Relaxed point defects in Mg4Se3S (R3m)

Each is one defect in a periodic cell, named by the atoms that it adds and removes. Nearby atoms may have rearranged, and its site needn't be the most stable one. Unless it was free, the lattice is the bulk crystal's, which may come from another functional.

One interstitial P atom (Mg28PS7Se21, charge +3), relaxed in r2SCAN+rVV10:
57
Lattice="-10.3502 -3.5854 0 -8.2802 7.1708 0 -2.07 -1.1951 -13.5403" pbc="T T T"
S -10.347 -3.551 -12.91
S -8.316 0.032 -12.894
S -4.094 0.017 -12.894
S -10.341 3.629 -12.917
S -16.549 -0.001 -12.83
S -12.433 -0.003 -12.835
S -14.481 3.648 -12.639
P -6.212 -2.187 -11.03
Mg -10.372 -3.69 -10.525
Mg -8.261 0.093 -10.474
Mg -4.11 0.103 -10.467
Mg -10.349 3.482 -10.527
Mg -16.569 0.019 -10.395
Mg -12.446 -0.016 -10.4
Se -8.086 -2.512 -9.608
Se -12.631 4.676 -9.6
Se -8.357 4.74 -9.555
Se -12.34 -2.435 -9.523
Se -10.357 1.16 -9.54
Se -6.195 1.196 -9.513
Se -14.493 1.15 -9.403
Mg -14.506 3.346 -8.081
Mg -12.419 -2.473 -6.978
Mg -6.313 1.091 -6.979
Mg -10.374 1.289 -7.005
Mg -8.18 4.683 -7.02
Mg -14.47 0.699 -6.891
Mg -8.533 -2.334 -6.67
Mg -12.246 4.894 -6.658
Se -6.262 -1.361 -6.169
Se -16.415 2.364 -6.218
Se -12.568 2.413 -6.202
Se -8.291 2.358 -6.05
Se -10.523 -1.068 -6.047
Se -4.192 2.031 -5.958
Se -10.138 5.948 -6.023
Mg -10.393 -1.159 -3.458
Mg -6.24 -1.203 -3.493
Mg -16.489 2.378 -3.532
Mg -12.446 2.376 -3.521
Mg -8.299 2.41 -3.475
Mg -4.162 2.318 -3.413
Mg -10.281 5.967 -3.433
Se -10.272 -3.571 -2.689
Se -8.289 0.012 -2.657
Se -4.131 -0.087 -2.616
Se -12.47 0.01 -2.627
Se -14.459 3.6 -2.601
Se -10.398 3.575 -2.595
Se -6.209 3.595 -2.646
Mg -10.326 -3.554 -0.135
Mg -12.416 0.034 -0.071
Mg -8.304 0.029 -0.098
Mg -4.142 0.175 -0.113
Mg -14.62 3.51 -0.06
Mg -10.217 3.51 -0.054
Mg -6.195 3.623 -0.085

One interstitial P atom (Mg28PS7Se21, atomic moments summing to 0.5 μB), loosely relaxed in r2SCAN+rVV10:
57
Lattice="-10.3502 -3.5854 0 -8.2802 7.1708 0 -2.07 -1.1951 -13.5403" pbc="T T T"
Mg -10.29 -1.322 -13.514
Mg -14.469 -1.019 -13.492
Mg -16.765 2.361 -13.47
Mg -8.336 2.513 -13.532
P -7.059 -2.814 -12.76
S -12.297 -0.11 -12.759
S -16.634 -0.02 -12.75
S -8.432 0.185 -12.789
S -4.129 0.197 -12.755
S -10.347 3.68 -12.768
S -10.559 -3.649 -12.75
S -14.224 2.586 -12.635
Mg -8.317 -0.001 -10.352
Mg -10.42 -3.602 -10.325
Mg -16.592 -0.015 -10.308
Mg -12.434 -0.007 -10.318
Mg -4.165 0.022 -10.322
Mg -14.496 3.519 -10.271
Mg -10.366 3.585 -10.324
Se -12.446 4.786 -9.466
Se -12.452 -2.387 -9.397
Se -8.321 -2.405 -9.448
Se -14.516 1.134 -9.356
Se -10.375 1.203 -9.429
Se -6.249 1.173 -9.438
Se -8.302 4.775 -9.418
Mg -12.429 -2.39 -6.85
Mg -8.298 -2.376 -6.87
Mg -10.372 1.205 -6.871
Mg -6.218 1.175 -6.881
Mg -12.435 4.779 -6.893
Mg -8.288 4.783 -6.862
Mg -14.5 1.187 -6.817
Se -14.507 -1.208 -5.976
Se -10.363 -1.178 -5.973
Se -6.214 -1.204 -5.971
Se -16.574 2.407 -5.978
Se -12.43 2.406 -5.962
Se -8.28 2.383 -6.009
Se -10.368 5.97 -5.989
Mg -8.255 2.39 -3.462
Mg -10.361 -1.153 -3.411
Mg -6.205 -1.185 -3.398
Mg -16.569 2.433 -3.423
Mg -12.43 2.426 -3.395
Mg -4.141 2.439 -3.436
Mg -10.354 6.001 -3.431
Se -10.373 -3.551 -2.554
Se -10.313 3.598 -2.575
Se -6.218 3.624 -2.551
Se -12.429 0.044 -2.515
Se -8.271 0.014 -2.535
Se -4.132 0.054 -2.546
Se -14.502 3.604 -2.5
Mg -9.974 3.375 -0.069
Mg -0.153 0.051 -0.004
Mg -4.162 0.567 -0.04

One interstitial P atom (Mg28PS7Se21, charge +2, atomic moments summing to 0.5 μB), loosely relaxed in r2SCAN+rVV10:
57
Lattice="-10.3502 -3.5854 0 -8.2802 7.1708 0 -2.07 -1.1951 -13.5403" pbc="T T T"
Mg -14.481 -1.093 -13.508
S -10.449 -3.605 -12.925
S -16.65 -0.112 -12.766
S -12.412 -0.005 -12.754
S -8.537 0.282 -12.837
S -10.453 3.739 -12.757
S -4.155 0.142 -12.746
S -14.508 2.787 -12.457
P -7.215 -2.567 -12.379
Mg -10.423 -3.711 -10.517
Mg -8.312 0.216 -10.427
Mg -16.556 -0.075 -10.323
Mg -12.36 -0.097 -10.317
Mg -4.127 0.001 -10.312
Mg -10.318 3.605 -10.316
Se -8.058 -2.441 -10.247
Mg -14.205 3.223 -9.979
Se -8.221 4.772 -9.456
Se -12.331 -2.475 -9.448
Se -6.213 1.133 -9.415
Se -10.376 1.213 -9.417
Se -12.372 4.787 -9.388
Se -14.453 0.894 -9.257
Mg -12.419 -2.442 -6.89
Mg -10.34 1.248 -6.86
Mg -6.222 1.221 -6.859
Mg -8.295 4.792 -6.893
Mg -12.378 4.771 -6.82
Mg -14.43 1.096 -6.726
Mg -8.266 -2.362 -6.294
Se -10.396 -1.153 -6.016
Se -16.534 2.357 -6.03
Se -12.41 2.396 -5.951
Se -8.272 2.421 -6.004
Se -10.328 5.968 -5.956
Se -14.469 -1.288 -5.938
Se -6.145 -1.159 -5.945
Mg -16.569 2.379 -3.452
Mg -8.298 2.426 -3.457
Mg -10.422 -1.14 -3.433
Mg -6.204 -1.143 -3.363
Mg -12.423 2.401 -3.401
Mg -4.155 2.377 -3.414
Mg -10.347 6.002 -3.406
Se -10.346 -3.546 -2.609
Se -8.316 0.03 -2.602
Se -14.503 3.608 -2.564
Se -6.226 3.603 -2.565
Se -12.468 0.026 -2.509
Se -4.132 0.006 -2.452
Se -10.36 3.613 -2.54
Mg -8.349 0.002 -0.065
Mg -0.147 0.079 -0.076
Mg -4.263 0.785 -0.079
Mg -14.75 3.357 -0.071
Mg -10.153 3.488 -0.045
Mg -6.383 3.79 -0.04

One interstitial P atom (Mg64PS16Se48, charge -1), relaxed in r2SCAN+rVV10:
129
Lattice="-16.5603 0 0 -8.2802 -14.3417 0 -8.2802 4.7806 13.5403" pbc="T T T"
Mg -16.551 -7.208 0.038
Mg -12.407 -7.219 0.037
Mg -8.271 -7.146 0.04
Mg -4.117 -7.084 0.034
Mg -10.302 -3.665 0.023
Mg -18.645 -3.633 0.021
Mg -14.475 -3.646 0.004
Mg -6.212 -3.594 0.033
Mg -8.234 -0.024 0.038
Mg -4.269 -0.04 0.023
Mg -18.733 -10.775 0.059
Mg -14.509 -10.753 0.05
Mg -10.287 -10.794 0.057
Mg -22.726 -10.693 0.088
S -10.585 -13.177 0.75
S -16.576 -2.498 0.735
S -12.37 -2.538 0.73
S -18.486 -13.16 0.761
S -14.522 -13.139 0.78
S -16.587 -9.581 0.761
S -12.41 -9.592 0.758
S -8.292 -9.464 0.791
S -20.648 -9.374 0.801
S -18.59 -5.97 0.773
S -14.476 -6.021 0.754
S -10.351 -6.011 0.778
S -6.21 -5.945 0.774
S -8.272 -2.413 0.763
S -4.147 -2.419 0.756
S -23.926 -12.878 0.855
P -21.746 -12.832 0.894
Mg -18.72 -13.118 3.191
Mg -14.495 -13.133 3.222
Mg -10.28 -13.131 3.176
Mg -22.707 -13.036 3.151
Mg -16.575 -9.564 3.202
Mg -12.421 -9.575 3.198
Mg -20.698 -9.53 3.23
Mg -8.285 -9.539 3.227
Mg -18.599 -5.955 3.217
Mg -14.471 -5.974 3.198
Mg -10.354 -5.967 3.223
Mg -6.204 -5.956 3.218
Mg -16.528 -2.354 3.18
Mg -8.284 -2.374 3.21
Mg -4.118 -2.377 3.201
Mg -12.428 -2.348 3.171
Se -16.585 -11.958 4.08
Se -12.396 -11.966 4.083
Se -14.491 -8.367 4.086
Se -10.376 -8.351 4.116
Se -22.778 -8.332 4.129
Se -18.609 -8.33 4.118
Se -20.681 -4.768 4.103
Se -16.528 -4.753 4.09
Se -12.421 -4.751 4.094
Se -8.283 -4.765 4.109
Se -18.607 -1.185 4.084
Se -10.356 -1.178 4.089
Se -6.198 -1.194 4.096
Se -14.481 -1.133 4.055
Se -24.828 -11.904 4.166
Se -20.657 -11.854 4.259
Mg -16.571 -11.964 6.633
Mg -12.415 -11.966 6.636
Mg -14.481 -1.19 6.611
Mg -24.831 -11.953 6.682
Mg -22.777 -8.363 6.686
Mg -18.621 -8.356 6.676
Mg -14.488 -8.368 6.652
Mg -10.365 -8.363 6.678
Mg -20.689 -4.788 6.668
Mg -16.541 -4.784 6.655
Mg -12.42 -4.79 6.66
Mg -8.282 -4.787 6.674
Mg -18.614 -1.204 6.65
Mg -10.356 -1.2 6.652
Mg -6.204 -1.205 6.661
Mg -20.692 -11.929 6.754
Se -26.912 -10.768 7.519
Se -14.492 -10.776 7.504
Se -14.48 -3.572 7.538
Se -20.689 -0.016 7.545
Se -16.547 -0.016 7.544
Se -8.279 -0.013 7.542
Se -22.784 -10.745 7.591
Se -18.604 -10.745 7.556
Se -24.854 -7.172 7.578
Se -20.699 -7.173 7.572
Se -16.549 -7.166 7.563
Se -12.432 -7.172 7.576
Se -22.764 -3.595 7.558
Se -18.617 -3.595 7.553
Se -10.351 -3.59 7.558
Se -12.421 -0.012 7.553
Mg -24.87 -7.195 10.148
Mg -20.707 -7.197 10.142
Mg -16.553 -7.2 10.146
Mg -22.767 -3.619 10.125
Mg -18.613 -3.624 10.125
Mg -14.484 -3.617 10.108
Mg -10.362 -3.62 10.129
Mg -20.679 -0.044 10.111
Mg -16.535 -0.045 10.101
Mg -12.427 -0.03 10.106
Mg -8.288 -0.041 10.107
Mg -18.593 3.514 10.058
Mg -10.385 3.538 10.083
Mg -6.215 3.514 10.066
Mg -14.509 3.561 10.13
Mg -29.017 -7.216 10.171
Se -28.952 -9.667 10.878
Se -16.583 -9.639 10.904
Se -24.854 -9.595 11.011
Se -20.718 -9.598 11.001
Se -26.939 -6.003 11.026
Se -22.784 -6.004 11.02
Se -18.631 -6.008 11.024
Se -14.508 -5.98 11.023
Se -24.842 -2.427 11.008
Se -20.691 -2.431 11.007
Se -16.551 -2.417 11.006
Se -12.421 -2.402 11.003
Se -22.764 1.134 10.983
Se -18.603 1.141 10.995
Se -14.487 1.169 11.007
Se -10.355 1.158 10.996
Mg -20.417 4.563 13.424
Mg -8.671 4.568 13.419

One interstitial C atom (CMg28S7Se21, charge +2), loosely relaxed in r2SCAN+rVV10:
57
Lattice="-10.3502 -3.5854 0 -8.2802 7.1708 0 -2.07 -1.1951 -13.5403" pbc="T T T"
Mg -10.336 -1.291 -13.508
Mg -2.158 -1.167 -13.506
Mg -14.421 -1.144 -13.51
Mg -8.283 2.388 -13.451
S -10.43 -3.623 -12.735
S -16.547 -0.082 -12.747
S -12.351 -0.06 -12.734
S -8.359 0.026 -12.74
S -4.134 0.082 -12.731
S -10.294 3.633 -12.741
C -14.491 3.588 -12.353
Mg -10.375 -3.598 -10.27
Mg -16.573 -0.001 -10.278
Mg -12.385 -0.004 -10.269
Mg -8.287 0.02 -10.269
Mg -4.149 0.042 -10.263
Mg -10.343 3.592 -10.268
Mg -14.489 3.595 -10.13
Se -8.308 -2.375 -9.451
Se -14.481 1.174 -9.463
Se -12.418 -2.38 -9.415
Se -10.346 1.216 -9.418
Se -6.222 1.208 -9.423
Se -12.402 4.815 -9.44
Se -8.275 4.783 -9.428
Mg -12.413 -2.383 -6.857
Mg -8.292 -2.378 -6.877
Mg -14.484 1.19 -6.892
Mg -10.353 1.198 -6.856
Mg -6.225 1.199 -6.866
Mg -12.42 4.79 -6.865
Mg -8.28 4.794 -6.872
Se -14.497 -1.192 -6.006
Se -10.348 -1.188 -5.978
Se -6.215 -1.193 -5.999
Se -16.547 2.395 -6.017
Se -12.427 2.398 -5.998
Se -8.283 2.408 -5.997
Se -10.351 5.981 -5.99
Mg -6.28 -1.177 -3.473
Mg -16.599 2.343 -3.496
Mg -12.421 2.308 -3.473
Mg -8.234 2.373 -3.481
Mg -4.152 2.431 -3.485
Mg -10.293 6.003 -3.468
Mg -10.346 -1.207 -3.438
Se -4.148 -0.008 -2.567
Se -14.492 3.57 -2.57
Se -10.353 3.58 -2.564
Se -10.324 -3.592 -2.508
Se -12.426 -0.036 -2.509
Se -8.295 0.017 -2.507
Se -6.207 3.578 -2.477
S -12.421 4.787 -0.349
Mg -15.081 3.22 -0.157
Mg -9.748 3.251 -0.15
Mg -4.163 0.679 -0.149

One interstitial C atom (CMg28S7Se21, charge +4), relaxed in r2SCAN+rVV10:
57
Lattice="-10.3502 -3.5854 0 -8.2802 7.1708 0 -2.07 -1.1951 -13.5403" pbc="T T T"
Mg -10.35 -1.224 -13.459
Mg -14.486 -1.202 -13.448
Mg -2.096 -1.202 -13.439
Mg -8.3 2.39 -13.398
S -14.512 3.567 -13.351
Mg -6.232 -0.998 -13.311
Mg -16.761 2.265 -13.333
Mg -12.256 2.267 -13.311
S -10.399 -3.584 -12.776
S -16.566 -0.061 -12.786
S -12.411 -0.061 -12.777
S -8.337 0.02 -12.774
S -4.128 0.012 -12.761
S -10.337 3.602 -12.757
Mg -10.397 -3.595 -10.332
Mg -16.587 -0.03 -10.341
Mg -12.363 -0.041 -10.333
Mg -8.309 0.047 -10.324
Mg -4.134 0.046 -10.307
Mg -10.328 3.583 -10.302
Mg -14.473 3.6 -9.675
Se -14.473 1.145 -9.552
Se -8.324 -2.361 -9.516
Se -10.362 1.215 -9.458
Se -6.225 1.19 -9.492
Se -8.262 4.789 -9.5
Se -12.418 -2.388 -9.442
Se -12.361 4.832 -9.432
Mg -14.458 1.075 -6.999
Mg -6.304 1.195 -6.98
Mg -8.237 4.838 -6.988
Mg -12.394 -2.395 -6.921
Mg -8.34 -2.33 -6.95
Mg -10.383 1.205 -6.932
Mg -12.375 4.823 -6.86
Se -6.231 -1.183 -6.066
Se -16.468 2.41 -6.114
Se -12.468 2.388 -6.065
Se -14.535 -1.29 -6.044
Se -10.371 -1.162 -6.011
Se -8.33 2.463 -6.046
Se -10.289 5.988 -6.003
Mg -14.465 -0.698 -3.664
Mg -7.852 2.145 -3.661
Mg -16.975 2.175 -3.713
Mg -6.44 -1.199 -3.596
Mg -12.319 2.192 -3.597
Mg -10.34 -1.196 -3.503
Mg -10.214 6.167 -3.537
Se -10.265 -3.535 -2.488
Se -12.389 -0.067 -2.496
Se -8.339 0.028 -2.5
Se -6.199 3.614 -2.478
Se -4.204 -0.507 -2.329
Se -14.053 3.769 -2.347
Se -10.76 3.874 -2.328
C -12.434 4.775 -1.647

One interstitial C atom (CMg28S7Se21, charge -2), loosely relaxed in r2SCAN+rVV10:
57
Lattice="-10.3502 -3.5854 0 -8.2802 7.1708 0 -2.07 -1.1951 -13.5403" pbc="T T T"
Mg -2.209 -1.209 -13.462
Mg -8.171 2.508 -13.487
Mg -10.287 -1.305 -13.444
Mg -14.492 -1.186 -13.433
Mg -6.47 -1.239 -13.424
Mg -16.547 2.649 -13.416
S -4.257 0.005 -12.78
C -14.986 3.935 -12.838
S -10.526 -3.63 -12.697
S -12.347 -0.123 -12.7
S -16.502 0.112 -12.75
S -8.43 0.181 -12.73
S -10.252 3.587 -12.726
Mg -14.604 3.698 -10.793
Mg -4.187 -0.041 -10.355
Mg -10.424 -3.559 -10.279
Mg -12.478 0.016 -10.262
Mg -16.57 0.107 -10.313
Mg -8.369 0.062 -10.305
Mg -10.405 3.593 -10.29
Se -8.328 -2.343 -9.468
Se -6.231 1.245 -9.513
Se -14.507 1.345 -9.465
Se -12.51 4.754 -9.439
Se -8.342 4.805 -9.357
Se -12.507 -2.393 -9.346
Se -10.428 1.224 -9.312
Mg -6.14 1.175 -6.973
Mg -8.31 -2.353 -6.909
Mg -14.485 1.311 -6.886
Mg -12.457 -2.474 -6.764
Mg -12.412 4.755 -6.844
Mg -8.398 4.802 -6.769
Mg -10.444 1.233 -6.726
Se -8.209 2.33 -6.11
Se -6.225 -1.183 -5.996
Se -14.497 -1.115 -6.024
Se -16.629 2.426 -5.999
Se -10.385 -1.2 -5.932
Se -12.476 2.434 -5.763
Se -10.433 5.951 -5.745
Mg -7.926 2.155 -3.584
Mg -4.064 2.532 -3.451
Mg -6.195 -1.253 -3.394
Mg -10.396 -1.212 -3.35
Mg -16.728 2.419 -3.429
Mg -12.366 2.619 -2.964
Se -9.941 3.319 -2.828
Mg -10.634 5.761 -2.768
Se -10.521 -3.609 -2.475
Se -8.267 -0.11 -2.488
Se -12.384 0.092 -2.453
Se -4.304 0.205 -2.533
Se -14.681 3.567 -2.506
Se -6.15 3.637 -2.532
S -11.812 4.496 -0.609
Mg -9.854 3.267 -0.225

One interstitial C atom (CMg28S7Se21, charge -1, atomic moments summing to 0.5 μB), loosely relaxed in r2SCAN+rVV10:
57
Lattice="-10.3502 -3.5854 0 -8.2802 7.1708 0 -2.07 -1.1951 -13.5403" pbc="T T T"
Mg -10.272 -1.295 -13.465
Mg -14.478 -1.199 -13.471
Mg -2.153 -1.209 -13.484
Mg -8.178 2.494 -13.496
Mg -6.354 -1.205 -13.371
Mg -16.435 2.543 -13.3
S -4.198 0.007 -12.773
S -8.385 0.157 -12.762
S -10.253 3.586 -12.757
S -10.422 -3.641 -12.738
S -12.343 -0.153 -12.731
S -16.482 0.07 -12.741
C -15.039 4.035 -12.514
Mg -14.744 3.681 -10.469
Mg -10.426 -3.566 -10.308
Mg -16.592 0.041 -10.307
Mg -12.477 0.003 -10.296
Mg -8.361 0.041 -10.333
Mg -4.198 -0.027 -10.346
Mg -10.416 3.597 -10.322
Se -6.252 1.209 -9.474
Se -14.531 1.278 -9.46
Se -12.536 4.75 -9.477
Se -12.508 -2.391 -9.389
Se -10.429 1.223 -9.393
Se -8.34 4.796 -9.399
Se -8.433 -2.306 -9.343
Mg -14.53 1.242 -6.899
Mg -6.199 1.174 -6.925
Mg -12.454 4.772 -6.903
Mg -12.461 -2.417 -6.827
Mg -8.335 -2.353 -6.809
Mg -10.414 1.209 -6.832
Mg -8.341 4.805 -6.828
Se -8.265 2.366 -6.071
Se -14.522 -1.156 -6.01
Se -6.225 -1.189 -5.968
Se -16.603 2.413 -5.962
Se -10.415 -1.175 -5.926
Se -12.477 2.41 -5.931
Se -10.417 5.966 -5.898
Mg -8.119 2.294 -3.532
Mg -10.371 -1.19 -3.362
Mg -6.185 -1.223 -3.384
Mg -16.577 2.433 -3.387
Mg -4.132 2.433 -3.439
Mg -12.426 2.434 -3.329
Mg -10.444 5.932 -3.25
Se -10.172 3.454 -2.717
Se -10.4 -3.588 -2.505
Se -12.425 0.026 -2.497
Se -8.262 -0.035 -2.506
Se -4.204 0.095 -2.501
Se -6.186 3.624 -2.531
Se -14.521 3.591 -2.437
S -11.852 4.638 -0.186
Mg -9.92 3.268 -0.141

One interstitial C atom (CMg28S7Se21, charge +1, atomic moments summing to 0.5 μB), relaxed in r2SCAN+rVV10:
57
Lattice="-10.3502 -3.5854 0 -8.2802 7.1708 0 -2.07 -1.1951 -13.5403" pbc="T T T"
Mg -10.315 -1.247 -13.508
Mg -2.091 -1.176 -13.527
Mg -14.416 -1.124 -13.51
Mg -8.222 2.412 -13.484
Mg -16.739 2.285 -13.42
S -12.342 0.005 -12.762
S -8.288 0.022 -12.762
S -4.089 0.09 -12.763
S -10.249 3.624 -12.757
S -10.41 -3.584 -12.741
S -16.514 -0.057 -12.735
C -14.965 3.345 -12.393
Mg -10.41 -3.595 -10.295
Mg -16.585 -0.042 -10.287
Mg -12.413 -0.004 -10.302
Mg -8.301 0.003 -10.298
Mg -4.166 -0.007 -10.309
Mg -10.369 3.576 -10.3
Mg -14.635 3.53 -10.214
Se -12.493 4.742 -9.517
Se -12.462 -2.389 -9.429
Se -8.368 -2.369 -9.402
Se -14.508 1.141 -9.43
Se -10.364 1.199 -9.423
Se -6.228 1.162 -9.423
Se -8.294 4.772 -9.441
Mg -12.433 -2.388 -6.871
Mg -14.511 1.2 -6.867
Mg -10.376 1.193 -6.855
Mg -6.219 1.168 -6.866
Mg -12.454 4.766 -6.929
Mg -8.284 4.78 -6.879
Mg -8.313 -2.385 -6.837
Se -14.507 -1.19 -6.01
Se -10.378 -1.189 -5.965
Se -6.219 -1.218 -5.978
Se -16.575 2.391 -5.973
Se -12.446 2.399 -5.986
Se -8.282 2.383 -6.024
Se -10.378 5.962 -6.042
Mg -8.206 2.35 -3.496
Mg -4.131 2.461 -3.48
Mg -10.312 5.994 -3.5
Mg -10.348 -1.19 -3.414
Mg -6.233 -1.229 -3.422
Mg -16.561 2.385 -3.414
Mg -12.449 2.389 -3.43
Se -4.131 0.04 -2.632
Se -10.296 3.567 -2.645
Se -10.354 -3.584 -2.53
Se -12.412 0.012 -2.518
Se -8.271 -0.001 -2.517
Se -14.504 3.572 -2.461
Se -6.202 3.58 -2.503
Mg -4.096 0.519 -0.154
Mg -9.843 3.375 -0.173
S -12.086 4.952 -0.172

One interstitial C atom (CMg28S7Se21, charge +3, atomic moments summing to 0.5 μB), loosely relaxed in r2SCAN+rVV10:
57
Lattice="-10.3502 -3.5854 0 -8.2802 7.1708 0 -2.07 -1.1951 -13.5403" pbc="T T T"
Mg -12.417 -4.742 -13.496
Mg -10.319 -1.213 -13.48
Mg -14.462 -1.144 -13.47
Mg -8.248 2.432 -13.428
Mg -6.21 -0.926 -13.341
Mg -12.176 2.291 -13.346
S -14.407 3.649 -13.335
S -10.342 -3.576 -12.8
S -16.527 0.014 -12.786
S -12.372 -0.026 -12.765
S -8.317 0.057 -12.752
S -4.101 0.066 -12.773
S -10.287 3.645 -12.755
Mg -10.375 -3.615 -10.36
Mg -16.588 -0.012 -10.348
Mg -12.37 -0.04 -10.32
Mg -8.299 0.032 -10.302
Mg -4.14 0.035 -10.323
Mg -10.33 3.58 -10.304
Mg -14.506 3.541 -9.745
Se -12.414 -2.407 -9.459
Se -8.325 -2.378 -9.48
Se -14.481 1.099 -9.456
Se -6.216 1.196 -9.475
Se -12.409 4.799 -9.481
Se -8.271 4.779 -9.485
Se -10.362 1.207 -9.441
Mg -8.281 4.779 -6.959
Mg -12.444 -2.406 -6.929
Mg -8.36 -2.419 -6.899
Mg -14.53 1.073 -6.89
Mg -10.421 1.142 -6.902
Mg -6.297 1.154 -6.948
Mg -12.462 4.752 -6.899
Se -8.357 2.394 -6.061
Se -10.373 5.945 -6.114
Se -10.402 -1.226 -5.999
Se -6.267 -1.226 -6.041
Se -16.573 2.343 -6.044
Se -4.203 2.269 -5.95
Se -12.483 2.351 -6.038
Mg -7.839 2.106 -3.675
Mg -10.215 6.167 -3.667
Mg -14.446 -0.687 -3.553
Mg -6.421 -1.385 -3.527
Mg -10.349 -1.187 -3.477
Mg -16.695 2.352 -3.514
Mg -12.529 2.373 -3.516
Se -14.614 3.46 -2.6
Se -10.36 -3.545 -2.523
Se -12.342 0.049 -2.499
Se -8.304 -0.014 -2.513
Se -6.244 3.577 -2.478
Se -4.18 -0.448 -2.372
Se -10.696 3.906 -2.363
C -11.948 5.083 -1.494
Mg -14.643 3.504 -0.065

One interstitial C atom (CMg64S16Se48, atomic moments summing to 1 μB), loosely relaxed in r2SCAN+rVV10:
129
Lattice="-16.5603 0 0 -8.2802 -14.3417 0 -8.2802 4.7806 13.5403" pbc="T T T"
Mg -10.328 -10.773 0.014
Mg -6.236 -10.773 0.021
Mg -20.694 -7.181 0.027
Mg -12.432 -7.167 0.02
Mg -8.288 -7.187 0.019
Mg -10.353 -3.61 0.025
Mg -6.21 -3.627 0.027
Mg -14.478 -3.542 0.011
Mg -2.086 -3.549 0.019
Mg -12.477 -0.077 -0.001
Mg -8.279 -0.076 0.004
Mg -4.091 -0.086 0.005
Mg -16.566 -0.007 0.019
Mg -16.565 -6.925 0.115
S -16.551 -10.419 0.608
S -18.688 -13.313 0.746
S -14.437 -13.313 0.746
S -22.781 -13.161 0.745
S -10.35 -13.161 0.743
S -20.711 -9.592 0.74
S -12.407 -9.587 0.736
S -8.283 -9.575 0.746
S -10.352 -5.999 0.748
S -16.562 -2.385 0.749
S -6.217 -6.012 0.751
S -18.712 -5.878 0.768
S -14.418 -5.874 0.764
S -12.413 -2.416 0.759
S -8.279 -2.446 0.758
S -4.153 -2.424 0.763
C -16.579 -8.8 1.084
Mg -22.774 -13.164 3.193
Mg -10.358 -13.165 3.19
Mg -18.609 -13.142 3.192
Mg -14.509 -13.138 3.194
Mg -20.706 -9.589 3.194
Mg -12.425 -9.576 3.191
Mg -8.29 -9.578 3.188
Mg -16.565 -9.407 3.201
Mg -18.657 -5.968 3.203
Mg -14.468 -5.954 3.2
Mg -10.35 -5.972 3.192
Mg -6.217 -5.994 3.194
Mg -16.562 -2.406 3.195
Mg -12.409 -2.378 3.201
Mg -8.276 -2.396 3.2
Mg -4.157 -2.395 3.207
Se -24.846 -11.968 4.079
Se -20.7 -11.975 4.082
Se -12.423 -11.961 4.079
Se -16.561 -11.874 4.055
Se -22.779 -8.39 4.069
Se -18.688 -8.351 4.113
Se -10.354 -8.371 4.063
Se -14.445 -8.338 4.106
Se -20.727 -4.778 4.105
Se -16.565 -4.796 4.086
Se -12.4 -4.76 4.104
Se -8.278 -4.787 4.088
Se -18.634 -1.209 4.085
Se -14.494 -1.206 4.094
Se -10.337 -1.189 4.099
Se -6.218 -1.187 4.101
Mg -24.842 -11.955 6.648
Mg -16.56 -11.952 6.619
Mg -12.42 -11.954 6.647
Mg -22.774 -8.378 6.632
Mg -10.35 -8.371 6.629
Mg -16.561 -4.787 6.65
Mg -20.7 -11.959 6.652
Mg -18.632 -8.372 6.662
Mg -14.491 -8.366 6.657
Mg -20.714 -4.772 6.664
Mg -12.407 -4.768 6.661
Mg -8.279 -4.773 6.65
Mg -18.631 -1.197 6.652
Mg -14.49 -1.199 6.66
Mg -10.347 -1.195 6.661
Mg -6.212 -1.194 6.663
Se -26.911 -10.756 7.533
Se -22.771 -10.763 7.537
Se -18.627 -10.767 7.531
Se -14.493 -10.76 7.524
Se -24.841 -7.174 7.512
Se -20.706 -7.175 7.511
Se -16.562 -7.176 7.548
Se -12.417 -7.171 7.511
Se -18.631 -3.59 7.537
Se -14.491 -3.592 7.544
Se -20.697 0 7.546
Se -16.562 -0.002 7.542
Se -8.28 0.008 7.542
Se -22.781 -3.578 7.566
Se -10.338 -3.58 7.567
Se -12.421 -0.005 7.552
Mg -26.911 -10.756 10.099
Mg -22.764 -10.77 10.102
Mg -14.5 -10.766 10.083
Mg -24.838 -7.183 10.08
Mg -20.671 -7.204 10.056
Mg -16.562 -7.181 10.11
Mg -12.449 -7.187 10.058
Mg -22.774 -3.569 10.134
Mg -18.633 -3.593 10.1
Mg -14.493 -3.595 10.107
Mg -10.336 -3.571 10.135
Mg -20.696 0.005 10.111
Mg -16.561 -0.006 10.108
Mg -12.42 -0.014 10.118
Mg -8.277 -0.023 10.108
Mg -10.339 3.562 10.09
Se -26.937 -6 10.928
Se -22.736 -6 10.923
Se -28.994 -9.569 10.975
Se -24.835 -9.566 10.983
Se -20.685 -9.582 10.98
Se -16.562 -9.572 10.994
Se -18.633 -5.987 10.991
Se -14.494 -5.988 10.998
Se -20.692 -2.388 10.999
Se -16.564 -2.4 10.992
Se -12.424 -2.405 11.006
Se -22.774 1.196 10.985
Se -18.625 1.2 10.998
Se -14.49 1.184 11.001
Se -10.344 1.181 10.995
Se -24.835 -2.393 11.067
Mg -22.527 -6.228 13.444
Mg -27.141 -6.224 13.451
